Relaxed point defects in MoSi2N4 (R3m)

Each is one defect in a periodic cell, named by the atoms that it adds and removes. Nearby atoms may have rearranged, and its site needn't be the most stable one. Unless it was free, the lattice is the bulk crystal's, which may come from another functional.

One interstitial N atom (Mo12N49Si24, charge -3), loosely relaxed in r2SCAN+rVV10:
85
Lattice="-8.6501 -4.9941 0 -8.6501 4.9941 0 2.8834 -3.3294 -9.9978" pbc="T T T"
Mo -5.771 -4.97 -9.996
Mo -2.9 -5.011 -9.996
Mo -10.113 -2.513 -9.994
Mo -4.3 -2.506 -9.994
N -7.213 -5.814 -8.75
N -4.344 -5.841 -8.751
N -11.553 -3.35 -8.751
N -8.646 -3.315 -8.752
N -2.856 -3.339 -8.753
N 0.012 -3.337 -8.779
N -1.414 -0.853 -8.834
N -7.209 -0.817 -8.776
N -5.781 1.654 -8.772
N -5.765 -3.308 -8.749
N -10.102 -0.842 -8.748
N -4.305 -0.837 -8.75
Si -0.009 -3.311 -7.052
Si -7.23 -5.821 -7.031
Si -4.332 -5.827 -7.021
Si -11.53 -3.349 -7.027
Si -8.66 -3.341 -7.028
Si -5.766 -3.321 -7.014
Si -2.868 -3.314 -7.029
Si -10.096 -0.834 -7.017
Si -7.21 -0.827 -7.043
Si -4.303 -0.831 -7.029
Si -5.773 1.664 -7.034
N -8.626 -4.973 -6.474
N -5.772 -4.99 -6.511
N -12.98 -2.5 -6.517
N -10.098 -2.501 -6.507
N -7.214 -2.487 -6.517
N -4.317 -2.495 -6.505
N -1.436 -2.525 -6.484
N -11.541 0.002 -6.511
N -8.651 0.007 -6.528
N -5.767 -0.002 -6.526
N -2.908 0.015 -6.47
N -7.214 2.5 -6.52
Si -1.439 -0.833 -6.017
N -1.442 -0.84 -4.346
N -7.25 -4.188 -3.551
N -4.283 0.8 -3.566
N -10.09 0.879 -3.552
N -4.406 -4.208 -3.509
N -14.344 -1.714 -3.519
N -5.842 -1.718 -3.507
N -11.524 -1.575 -3.52
N -8.652 -1.575 -3.506
N -7.127 0.79 -3.507
N -10.089 -3.883 -3.373
N -3.126 -1.811 -3.364
N -8.407 3.189 -3.359
Si -8.768 -5.065 -3.23
Si -1.44 -2.362 -3.23
Si -2.762 -0.073 -3.23
Si -12.895 -2.524 -3.048
Si -7.286 -2.523 -3.02
Si -14.476 -0.06 -3.018
Si -5.706 -0.059 -3.021
Si -11.551 0.077 -3.021
Si -8.629 0.079 -3.021
Si -4.474 -2.588 -2.931
Si -10.091 -2.327 -2.932
Si -7.057 2.41 -2.929
N -8.681 -5.014 -1.328
N -12.936 -2.513 -1.307
N -7.242 -2.509 -1.272
N -14.441 -0.027 -1.272
N -11.541 0.035 -1.275
N -8.638 0.035 -1.272
N -5.742 -0.027 -1.274
N -2.843 -0.021 -1.333
N -10.09 2.532 -1.329
N -4.405 -2.548 -1.211
N -10.092 -2.41 -1.213
N -7.125 2.45 -1.21
Mo -10.089 -4.162 -0.047
Mo -7.243 -4.183 -0.038
Mo -11.552 -1.654 -0.005
Mo -2.885 -1.668 -0.049
Mo -4.291 0.833 -0.048
Mo -10.087 0.866 -0.038
Mo -8.647 3.328 -0.046
Mo -5.717 3.298 -0.001

One interstitial N atom (Mo12N49Si24, charge -2, atomic moments summing to 0.9 μB), loosely relaxed in r2SCAN+rVV10:
85
Lattice="-8.6501 -4.9941 0 -8.6501 4.9941 0 2.8834 -3.3294 -9.9978" pbc="T T T"
Mo -5.769 -4.98 -9.996
Mo -2.904 -5.008 -9.995
Mo -10.114 -2.498 -9.995
Mo -4.313 -2.513 -9.994
N -1.421 -0.852 -8.883
N -7.21 -5.818 -8.756
N -4.342 -5.84 -8.756
N -11.55 -3.343 -8.758
N -8.65 -3.312 -8.76
N -5.773 -3.315 -8.753
N -2.862 -3.339 -8.761
N 0.014 -3.338 -8.783
N -7.207 -0.818 -8.778
N -4.311 -0.843 -8.755
N -5.775 1.654 -8.773
N -10.1 -0.833 -8.75
Si -7.23 -5.823 -7.029
Si -4.33 -5.827 -7.018
Si -11.528 -3.348 -7.026
Si -8.661 -3.34 -7.029
Si -5.769 -3.325 -7.012
Si -2.869 -3.312 -7.029
Si -0.008 -3.31 -7.049
Si -10.095 -0.83 -7.013
Si -7.209 -0.828 -7.037
Si -4.302 -0.833 -7.027
Si -5.769 1.663 -7.03
N -8.635 -4.978 -6.489
N -5.773 -4.993 -6.514
N -12.976 -2.499 -6.519
N -10.097 -2.499 -6.511
N -7.216 -2.489 -6.521
N -4.32 -2.497 -6.511
N -1.436 -2.514 -6.499
N -11.54 0.006 -6.515
N -8.648 0.01 -6.528
N -5.764 -0.004 -6.527
N -2.9 0.01 -6.483
N -7.212 2.499 -6.523
Si -1.439 -0.832 -6.004
N -1.435 -0.84 -4.34
N -4.281 0.798 -3.565
N -7.252 -4.189 -3.547
N -4.404 -4.206 -3.506
N -14.345 -1.713 -3.518
N -5.841 -1.717 -3.502
N -11.524 -1.574 -3.518
N -8.652 -1.577 -3.502
N -7.128 0.789 -3.504
N -10.09 0.881 -3.549
N -10.09 -3.887 -3.362
N -3.12 -1.808 -3.357
N -8.409 3.188 -3.345
Si -8.767 -5.066 -3.228
Si -1.439 -2.363 -3.232
Si -2.762 -0.072 -3.23
Si -12.896 -2.524 -3.055
Si -7.285 -2.524 -3.022
Si -14.475 -0.058 -3.023
Si -5.706 -0.058 -3.024
Si -11.551 0.077 -3.024
Si -8.63 0.077 -3.022
Si -4.473 -2.587 -2.932
Si -10.091 -2.327 -2.933
Si -7.055 2.407 -2.931
N -8.674 -5.013 -1.317
N -12.94 -2.512 -1.31
N -7.24 -2.508 -1.265
N -14.438 -0.021 -1.268
N -11.544 0.037 -1.27
N -8.646 0.029 -1.267
N -5.746 -0.027 -1.269
N -2.841 -0.024 -1.324
N -10.088 2.529 -1.313
N -4.398 -2.538 -1.206
N -10.088 -2.418 -1.207
N -7.132 2.446 -1.204
Mo -10.087 -4.167 -0.044
Mo -7.236 -4.18 -0.037
Mo -11.551 -1.658 -0.004
Mo -2.878 -1.667 -0.044
Mo -4.288 0.828 -0.048
Mo -10.096 0.871 -0.037
Mo -8.647 3.327 -0.042
Mo -5.732 3.306 -0.002

One interstitial Si atom (Mo12N48Si25, charge +4), loosely relaxed in r2SCAN+rVV10:
85
Lattice="-8.6501 -4.9941 0 -8.6501 4.9941 0 2.8834 -3.3294 -9.9978" pbc="T T T"
Mo -12.963 -2.487 -9.974
Mo -7.204 -2.516 -9.973
Mo 1.432 -2.492 -9.96
Mo -8.651 -0.007 -9.956
Mo -5.769 0.002 -9.955
N -1.453 -0.821 -8.902
N -7.242 -5.813 -8.727
N -4.316 -5.821 -8.73
N -11.519 -3.363 -8.732
N -8.654 -3.382 -8.73
N -5.756 -3.339 -8.737
N -2.864 -3.304 -8.73
N -0.043 -3.304 -8.702
N -10.092 -0.843 -8.736
N -7.206 -0.845 -8.703
N -4.293 -0.819 -8.729
N -5.765 1.673 -8.712
Si -1.444 -0.83 -7.288
Si -7.185 -5.856 -6.984
Si -4.322 -5.825 -6.977
Si -11.518 -3.298 -6.99
Si -8.661 -3.301 -6.988
Si -5.779 -3.342 -6.986
Si -2.92 -3.336 -6.988
Si 0.033 -3.337 -6.965
Si -4.346 -0.858 -6.986
Si -10.089 -0.817 -6.983
Si -7.207 -0.838 -6.952
Si -5.749 1.657 -6.963
N -5.779 -5.002 -6.466
N -12.957 -2.504 -6.46
N -10.089 -2.489 -6.457
N -7.219 -2.517 -6.46
N -4.335 -2.501 -6.457
N -11.527 0.015 -6.467
N -8.654 0.011 -6.451
N -5.75 -0.006 -6.451
N -8.76 -5.061 -6.407
N -1.445 -2.366 -6.4
N -2.776 -0.062 -6.414
N -7.2 2.493 -6.441
Si -1.429 -0.848 -4.924
N -10.091 -4.296 -3.617
N -14.429 -1.652 -3.561
N -11.53 -1.671 -3.561
N -2.768 -1.605 -3.611
N -0.118 -1.599 -3.611
N -7.221 -4.165 -3.508
N -4.313 -4.162 -3.545
N -8.639 -1.672 -3.538
N -5.76 -1.663 -3.538
N -10.085 0.843 -3.507
N -7.218 0.831 -3.544
N -4.318 0.82 -3.529
Si -12.983 -2.49 -3.056
Si -10.087 -2.474 -3.066
Si -7.19 2.485 -3.066
Si -7.199 -2.49 -3.003
Si -4.343 -2.513 -3.047
Si -14.407 0.005 -3.025
Si -11.532 -0.011 -3.024
Si -8.643 -0.012 -3.006
Si -5.778 -0.002 -3.023
Si -8.592 -4.959 -2.867
Si -2.942 0.031 -2.886
Si -10.092 2.427 -2.864
N -10.079 -2.553 -1.313
N -12.985 -2.496 -1.315
N -7.199 -2.499 -1.252
N -4.276 -2.477 -1.293
N -14.419 0.019 -1.273
N -11.519 0.002 -1.272
N -8.649 -0.006 -1.253
N -5.776 -0.006 -1.272
N -7.268 2.527 -1.314
N -8.663 -4.995 -1.195
N -2.869 -0.019 -1.214
N -10.091 2.504 -1.192
Mo -11.52 -1.67 -0.064
Mo -14.442 -1.649 -0.064
Mo -8.643 -1.673 -0.002
Mo -5.76 -1.665 -0.002
Mo -12.964 0.827 -0.008
Mo -7.213 0.838 -0.007
Mo -4.341 0.825 -0.037

One interstitial Si atom (Mo12N48Si25, charge +3, atomic moments summing to 0.8 μB), loosely relaxed in r2SCAN+rVV10:
85
Lattice="-8.6501 -4.9941 0 -8.6501 4.9941 0 2.8834 -3.3294 -9.9978" pbc="T T T"
Mo -12.959 -2.488 -9.98
Mo -7.207 -2.519 -9.977
Mo 1.438 -2.496 -9.963
Mo -8.653 -0.006 -9.957
Mo -5.767 0.003 -9.957
N -7.218 -5.823 -8.751
N -8.656 -3.355 -8.752
N -11.519 -3.334 -8.759
N -2.884 -3.316 -8.752
N -4.318 -0.833 -8.755
N -1.452 -0.822 -8.846
N -4.316 -5.818 -8.742
N -5.759 -3.339 -8.744
N -0.023 -3.315 -8.722
N -10.094 -0.837 -8.74
N -7.207 -0.845 -8.708
N -5.76 1.673 -8.712
Si -1.454 -0.818 -7.199
Si -7.183 -5.841 -7.015
Si -4.324 -5.822 -6.989
Si -11.534 -3.296 -7.022
Si -8.653 -3.302 -7.015
Si -5.778 -3.336 -6.993
Si -2.916 -3.339 -7.016
Si 0.023 -3.342 -6.992
Si -10.094 -0.82 -6.987
Si -7.211 -0.835 -6.96
Si -4.354 -0.843 -7.017
Si -5.756 1.662 -6.966
N -8.682 -5.016 -6.512
N -5.773 -4.997 -6.482
N -12.965 -2.492 -6.475
N -10.093 -2.494 -6.484
N -7.218 -2.507 -6.473
N -4.332 -2.494 -6.483
N -1.448 -2.45 -6.493
N -11.535 0.013 -6.481
N -8.656 0.008 -6.463
N -5.763 -0.003 -6.465
N -2.868 -0.007 -6.534
N -7.21 2.501 -6.464
Si -1.401 -0.892 -4.803
N -10.084 -4.267 -3.525
N -7.219 -4.169 -3.499
N -4.315 -4.163 -3.539
N -14.425 -1.662 -3.55
N -11.527 -1.674 -3.548
N -8.642 -1.673 -3.533
N -5.756 -1.668 -3.535
N -2.783 -1.626 -3.527
N -0.1 -1.615 -3.535
N -10.086 0.84 -3.496
N -7.212 0.83 -3.539
N -4.311 0.818 -3.513
Si -12.976 -2.493 -3.037
Si -10.085 -2.475 -3.038
Si -7.199 -2.491 -3.006
Si -4.343 -2.517 -3.028
Si -14.405 -0.001 -3.021
Si -11.534 -0.014 -3.019
Si -8.64 -0.014 -3.007
Si -5.772 -0.006 -3.02
Si -7.182 2.479 -3.041
Si -2.941 0.033 -2.858
Si -8.584 -4.95 -2.838
Si -10.094 2.409 -2.827
N -12.981 -2.498 -1.297
N -10.082 -2.538 -1.296
N -7.201 -2.498 -1.26
N -4.286 -2.481 -1.287
N -14.416 0.012 -1.276
N -11.523 -0.002 -1.274
N -8.648 -0.005 -1.261
N -5.77 -0.004 -1.275
N -7.257 2.52 -1.304
N -8.653 -4.996 -1.181
N -2.878 -0.013 -1.197
N -10.089 2.496 -1.173
Mo -14.436 -1.654 -0.051
Mo -11.524 -1.669 -0.048
Mo -8.645 -1.669 -0.011
Mo -5.76 -1.663 -0.011
Mo -12.966 0.833 -0.017
Mo -7.212 0.834 -0.018
Mo -4.343 0.831 -0.019

One interstitial Mo atom (Mo13N48Si24, charge +2, atomic moments summing to 1.8 μB), loosely relaxed in r2SCAN+rVV10:
85
Lattice="-8.6501 -4.9941 0 -8.6501 4.9941 0 2.8834 -3.3294 -9.9978" pbc="T T T"
Mo -12.965 -2.485 -9.976
Mo -7.201 -2.514 -9.977
Mo 1.444 -2.494 -9.965
Mo -8.653 -0.008 -9.957
Mo -5.767 -0.003 -9.957
N -1.445 -0.824 -8.895
N -8.656 -3.353 -8.756
N -11.524 -3.346 -8.756
N -2.88 -3.323 -8.757
N -4.303 -0.829 -8.752
N -7.222 -5.816 -8.75
N -4.32 -5.82 -8.733
N -5.755 -3.336 -8.738
N -0.021 -3.317 -8.73
N -10.095 -0.843 -8.732
N -7.208 -0.847 -8.707
N -5.759 1.67 -8.711
Si -1.442 -0.835 -7.26
Si -7.184 -5.841 -7.015
Si -4.323 -5.827 -6.985
Si -11.532 -3.304 -7.022
Si -8.649 -3.307 -7.022
Si -5.772 -3.337 -6.99
Si -2.908 -3.345 -7.022
Si 0.021 -3.346 -7
Si -10.092 -0.828 -6.984
Si -7.208 -0.838 -6.962
Si -4.348 -0.847 -7.017
Si -5.758 1.66 -6.968
N -8.679 -5.013 -6.542
N -5.77 -5 -6.477
N -12.965 -2.499 -6.471
N -10.09 -2.5 -6.483
N -7.214 -2.509 -6.473
N -4.327 -2.499 -6.484
N -1.447 -2.466 -6.539
N -11.533 0.006 -6.478
N -8.652 0.002 -6.464
N -5.759 -0.006 -6.464
N -2.856 -0.017 -6.544
N -7.209 2.498 -6.469
Mo -1.444 -0.832 -4.988
N -10.09 -4.193 -3.458
N -7.22 -4.164 -3.494
N -4.324 -4.163 -3.527
N -14.423 -1.661 -3.54
N -11.528 -1.662 -3.54
N -8.644 -1.663 -3.521
N -5.766 -1.67 -3.521
N -2.856 -1.655 -3.455
N -0.032 -1.646 -3.455
N -10.086 0.842 -3.494
N -7.209 0.832 -3.526
N -4.318 0.821 -3.513
Si -12.975 -2.491 -3.046
Si -10.087 -2.47 -3.017
Si -7.206 -2.491 -3.001
Si -4.347 -2.514 -3.002
Si -14.412 0 -3.019
Si -11.535 -0.003 -3.019
Si -8.642 -0.004 -3.004
Si -5.773 -0.006 -3.019
Si -7.189 2.485 -3.017
Si -8.606 -4.967 -2.866
Si -2.927 0.023 -2.882
Si -10.092 2.444 -2.864
N -12.974 -2.499 -1.307
N -10.077 -2.518 -1.274
N -7.207 -2.498 -1.253
N -4.307 -2.492 -1.259
N -14.424 0.013 -1.272
N -11.523 0.012 -1.272
N -8.646 -0.001 -1.256
N -5.773 -0.014 -1.272
N -7.24 2.508 -1.274
N -8.649 -4.994 -1.18
N -2.873 -0.015 -1.198
N -10.091 2.494 -1.178
Mo -14.43 -1.657 -0.056
Mo -11.518 -1.657 -0.056
Mo -8.647 -1.666 -0.001
Mo -5.764 -1.672 -0.002
Mo -12.975 0.832 -0.01
Mo -7.209 0.833 -0.011
Mo -4.339 0.822 -0.033

One interstitial Mo atom (Mo13N48Si24, charge +1, atomic moments summing to 0.9 μB), loosely relaxed in r2SCAN+rVV10:
85
Lattice="-8.6501 -4.9941 0 -8.6501 4.9941 0 2.8834 -3.3294 -9.9978" pbc="T T T"
Mo -7.211 -7.486 -9.988
Mo -5.759 -4.995 -9.994
Mo -12.972 -2.494 -9.98
Mo -7.204 -2.503 -9.981
Mo -8.655 -0.006 -9.985
Mo -5.762 -0.004 -9.97
N -1.442 -0.836 -8.866
N -11.527 -3.341 -8.752
N -8.652 -3.345 -8.751
N -2.874 -3.322 -8.759
N -4.308 -0.833 -8.75
N -7.22 -5.819 -8.749
N -4.321 -5.825 -8.731
N -5.76 -3.333 -8.736
N -0.014 -3.323 -8.746
N -10.095 -0.837 -8.737
N -7.21 -0.837 -8.718
N -5.768 1.668 -8.72
Si -1.444 -0.833 -7.213
Si -7.197 -5.834 -7.011
Si -4.329 -5.824 -6.986
Si -11.539 -3.305 -7.017
Si -8.653 -3.308 -7.015
Si -5.776 -3.333 -6.991
Si -2.907 -3.34 -7.023
Si 0.01 -3.338 -7.009
Si -10.097 -0.824 -6.991
Si -7.214 -0.832 -6.975
Si -4.349 -0.841 -7.015
Si -5.765 1.664 -6.978
N -8.676 -5 -6.531
N -5.775 -4.996 -6.48
N -12.975 -2.494 -6.476
N -10.096 -2.493 -6.486
N -7.217 -2.5 -6.477
N -4.331 -2.497 -6.488
N -1.453 -2.476 -6.533
N -11.539 0.007 -6.482
N -8.657 0.005 -6.476
N -5.768 -0.002 -6.473
N -2.875 -0.005 -6.543
N -7.215 2.499 -6.478
Mo -1.475 -0.818 -4.925
N -7.2 -4.163 -3.493
N -4.328 -4.18 -3.517
N -14.415 -1.669 -3.529
N -11.522 -1.662 -3.528
N -8.633 -1.651 -3.513
N -5.765 -1.676 -3.514
N -10.08 0.825 -3.495
N -7.201 0.83 -3.519
N -4.326 0.827 -3.525
N -10.049 -4.132 -3.43
N -2.894 -1.721 -3.424
N -0.01 -1.656 -3.44
Si -12.966 -2.501 -3.039
Si -10.075 -2.459 -3
Si -7.204 -2.493 -2.999
Si -4.352 -2.53 -2.988
Si -14.41 -0.011 -3.011
Si -11.532 -0.004 -3.014
Si -8.634 0 -2.999
Si -5.76 -0.009 -3.019
Si -2.892 0 -3.004
Si -7.184 2.482 -3.011
Si -8.603 -4.961 -2.893
Si -10.098 2.442 -2.898
N -12.971 -2.497 -1.299
N -10.077 -2.495 -1.259
N -7.208 -2.502 -1.25
N -14.422 0.007 -1.263
N -11.523 0.009 -1.266
N -8.646 0 -1.251
N -5.769 -0.013 -1.272
N -2.869 -0.014 -1.258
N -7.225 2.501 -1.267
N -8.644 -4.997 -1.194
N -4.327 -2.505 -1.247
N -10.084 2.492 -1.196
Mo -14.425 -1.659 -0.04
Mo -11.525 -1.66 -0.037
Mo -5.768 -1.666 0.001
Mo -12.971 0.829 -0.004
Mo -7.208 0.828 -0.008
Mo -4.323 0.818 -0.041

N in place of one Si atom (Mo12N49Si23, charge +1), loosely relaxed in r2SCAN+rVV10:
84
Lattice="-8.6501 -4.9941 0 -8.6501 4.9941 0 2.8834 -3.3294 -9.9978" pbc="T T T"
Mo -5.762 -5.008 -9.994
Mo -2.909 -5 -9.982
Mo -13.004 -2.517 -9.954
Mo -10.109 -2.514 -9.981
Mo 1.416 -2.5 -9.991
Mo -5.776 -0.021 -9.988
Mo -2.892 0.004 -9.997
N -7.211 -5.841 -8.767
N -5.77 -3.337 -8.75
N -0.025 -3.344 -8.771
N -7.231 -0.849 -8.772
N -4.332 -0.832 -8.763
N -1.445 -0.837 -8.755
N -4.335 -5.833 -8.722
N -8.645 -3.35 -8.746
N -11.54 -3.343 -8.725
N -2.891 -3.32 -8.743
N -10.115 -0.846 -8.74
N -5.847 1.612 -8.659
N -6.015 1.513 -7.226
Si -7.118 -5.886 -7.03
Si -8.607 -3.355 -6.987
Si -0.014 -3.375 -7.027
Si -5.745 -3.318 -7
Si -2.882 -3.283 -6.984
Si -10.116 -0.847 -6.977
Si -7.257 -0.827 -7.029
Si -1.417 -0.824 -7.002
Si -4.327 -0.73 -7.03
Si -4.287 -5.847 -6.947
Si -11.529 -3.289 -6.947
N -5.857 0.199 -6.653
N -7.075 2.323 -6.645
N -8.582 -5.052 -6.507
N -5.743 -4.986 -6.493
N -10.026 -2.514 -6.487
N -7.178 -2.475 -6.496
N -1.405 -2.484 -6.494
N -4.338 -2.411 -6.502
N -8.674 -0.015 -6.494
N -2.862 0.014 -6.495
N -11.518 0.059 -6.485
N -12.801 -2.399 -6.341
N -10.099 -4.174 -3.493
N -7.223 -4.171 -3.483
N -4.339 -4.171 -3.491
N -14.431 -1.666 -3.496
N -11.535 -1.67 -3.492
N -8.655 -1.674 -3.495
N -5.78 -1.673 -3.496
N -2.896 -1.678 -3.497
N -0.009 -1.673 -3.495
N -10.101 0.823 -3.499
N -7.218 0.825 -3.501
N -4.336 0.819 -3.502
Si -8.661 -5.005 -2.984
Si -12.984 -2.504 -3.028
Si -10.098 -2.506 -3.004
Si -7.218 -2.508 -2.99
Si -4.338 -2.507 -2.997
Si -14.43 -0.007 -2.991
Si -11.543 -0.009 -3.002
Si -8.658 -0.009 -3.003
Si -5.777 -0.006 -3.001
Si -2.895 -0.011 -3.008
Si -10.102 2.486 -3.004
Si -7.214 2.488 -3.001
N -12.987 -2.501 -1.259
N -2.899 -0.014 -1.251
N -7.216 2.491 -1.25
N -8.669 -5.01 -1.223
N -10.091 -2.511 -1.25
N -7.219 -2.52 -1.232
N -4.355 -2.513 -1.239
N -14.438 0.001 -1.231
N -11.546 -0.005 -1.246
N -8.655 -0.011 -1.249
N -5.781 -0.01 -1.246
N -10.106 2.487 -1.248
Mo -11.542 -1.674 -0.007
Mo -2.917 -1.685 -0.004
Mo -10.105 0.82 -0.003
Mo -7.22 0.822 -0.001
Mo -4.339 0.827 -0.006

N in place of one Si atom (Mo12N49Si23, charge -1), loosely relaxed in r2SCAN+rVV10:
84
Lattice="-8.6501 -4.9941 0 -8.6501 4.9941 0 2.8834 -3.3294 -9.9978" pbc="T T T"
Mo -11.534 -4.989 -9.995
Mo -5.762 -5.007 -9.989
Mo -2.897 -5.004 -9.98
Mo -10.105 -2.512 -9.981
Mo -12.992 -2.508 -9.933
N -7.196 -5.846 -8.756
N -0.031 -3.346 -8.768
N -7.237 -0.856 -8.768
N -4.331 -0.815 -8.758
N -1.436 -0.835 -8.751
N -4.328 -5.823 -8.715
N -8.639 -3.352 -8.744
N -11.53 -3.341 -8.718
N -5.762 -3.33 -8.747
N -2.892 -3.313 -8.744
N -10.106 -0.845 -8.728
N -5.901 1.583 -8.664
N -6.403 1.287 -7.356
Si -7.094 -5.885 -7.018
Si 0.026 -3.37 -7.026
Si -8.597 -3.348 -6.99
Si -5.734 -3.301 -6.998
Si -2.87 -3.277 -6.991
Si -10.107 -0.843 -6.965
Si -7.23 -0.795 -7.026
Si -1.4 -0.822 -7.002
Si -4.316 -0.706 -7.02
Si -4.276 -5.867 -6.928
Si -11.541 -3.269 -6.931
N -5.82 0.156 -6.591
N -7.102 2.374 -6.583
N -8.566 -5.043 -6.506
N -5.725 -4.964 -6.491
N -10.013 -2.513 -6.484
N -7.174 -2.471 -6.502
N -1.398 -2.483 -6.504
N -4.323 -2.399 -6.503
N -8.674 -0.016 -6.475
N -2.836 0.02 -6.495
N -11.509 0.074 -6.483
N -12.804 -2.401 -6.353
N -10.097 -4.173 -3.497
N -7.22 -4.169 -3.485
N -4.337 -4.171 -3.494
N -14.43 -1.662 -3.498
N -11.53 -1.669 -3.496
N -8.651 -1.674 -3.494
N -5.78 -1.672 -3.498
N -2.897 -1.678 -3.509
N -0.009 -1.67 -3.501
N -10.099 0.822 -3.506
N -7.219 0.827 -3.502
N -4.336 0.82 -3.508
Si -8.658 -5.003 -2.978
Si -12.981 -2.503 -3.031
Si -10.096 -2.505 -2.996
Si -7.217 -2.507 -2.978
Si -4.337 -2.507 -2.993
Si -14.428 -0.006 -2.98
Si -11.541 -0.009 -2.999
Si -8.656 -0.008 -2.998
Si -5.776 -0.004 -2.999
Si -2.895 -0.009 -3.01
Si -10.102 2.486 -3.008
Si -7.213 2.491 -2.998
N -12.979 -2.498 -1.272
N -10.087 -2.504 -1.255
N -4.35 -2.515 -1.251
N -11.543 -0.009 -1.254
N -8.649 -0.009 -1.256
N -5.781 -0.01 -1.255
N -2.902 -0.015 -1.269
N -10.111 2.481 -1.269
N -7.211 2.498 -1.257
N -8.662 -5.006 -1.23
N -7.216 -2.518 -1.233
N -14.438 0.002 -1.234
Mo -11.533 -1.677 -0.006
Mo -2.906 -1.68 -0.011
Mo -10.098 0.817 -0.006
Mo -7.212 0.836 -0.002
Mo -4.337 0.831 -0.011
Mo -1.469 0.813 -0.001
Mo -8.679 3.31 -0.001

N in place of one Si atom (Mo12N49Si23, charge -3), loosely relaxed in r2SCAN+rVV10:
84
Lattice="-8.6501 -4.9941 0 -8.6501 4.9941 0 2.8834 -3.3294 -9.9978" pbc="T T T"
Mo -8.639 -5.014 -9.987
Mo -5.767 -5.026 -9.967
Mo -2.894 -5.015 -9.986
Mo -10.103 -2.511 -9.993
Mo -1.428 -2.515 -9.996
Mo 1.441 -2.539 -9.963
Mo -12.99 -2.532 -9.942
N -8.643 -3.322 -8.769
N -5.761 -3.326 -8.765
N -2.891 -3.333 -8.766
N -7.224 -0.875 -8.81
N -4.292 -0.86 -8.806
N -1.427 -0.841 -8.751
N -7.201 -5.856 -8.688
N -4.333 -5.842 -8.708
N -11.529 -3.348 -8.727
N 0.019 -3.333 -8.72
N -10.095 -0.832 -8.737
N -5.86 1.437 -8.712
N -6.29 1.175 -7.422
Si -4.282 -0.776 -7.062
Si -7.201 -0.747 -7.069
Si -8.643 -3.253 -7.018
Si -5.758 -3.288 -7.011
Si -2.869 -3.286 -7.009
Si -10.095 -0.777 -6.967
Si -1.398 -0.812 -6.979
Si -4.325 -5.865 -6.916
Si -7.223 -5.817 -6.862
Si -11.564 -3.256 -6.934
Si 0.187 -3.265 -6.91
N -5.732 0.006 -6.654
N -8.673 -4.866 -6.512
N -5.753 -4.926 -6.479
N -1.453 -2.477 -6.529
N -10.054 -2.44 -6.504
N -7.195 -2.437 -6.539
N -4.32 -2.438 -6.528
N -8.646 0.019 -6.475
N -2.852 0.026 -6.516
N -11.529 0.075 -6.498
N -12.811 -2.389 -6.331
N 1.12 -2.198 -6.058
N -10.097 -4.176 -3.489
N -7.215 -4.181 -3.489
N -4.328 -4.176 -3.501
N -14.405 -1.666 -3.509
N -11.518 -1.68 -3.491
N -8.651 -1.694 -3.492
N -5.78 -1.689 -3.501
N -2.901 -1.679 -3.514
N -0.025 -1.669 -3.482
N -10.094 0.808 -3.52
N -7.212 0.8 -3.524
N -4.329 0.81 -3.506
Si -7.208 2.482 -3.077
Si -8.657 -5.013 -2.979
Si -12.972 -2.512 -3.026
Si -10.091 -2.516 -2.971
Si -7.215 -2.521 -2.971
Si -4.334 -2.514 -2.993
Si -14.419 -0.017 -2.988
Si -11.535 -0.019 -3.001
Si -8.65 -0.023 -3.009
Si -5.771 -0.018 -3.007
Si -2.89 -0.016 -2.996
Si -10.104 2.477 -3.025
N -12.951 -2.516 -1.273
N -4.344 -2.512 -1.259
N -14.426 -0.007 -1.251
N -11.545 -0.022 -1.267
N -8.649 -0.039 -1.272
N -5.758 -0.032 -1.27
N -2.878 -0.014 -1.261
N -10.128 2.46 -1.298
N -7.172 2.463 -1.317
N -8.651 -5.019 -1.242
N -10.081 -2.521 -1.235
N -7.22 -2.532 -1.233
Mo -8.655 3.259 -0.073
Mo -2.892 -1.673 -0.006
Mo -10.098 0.809 -0.032
Mo -7.197 0.812 -0.035
Mo -5.749 3.315 -0.02
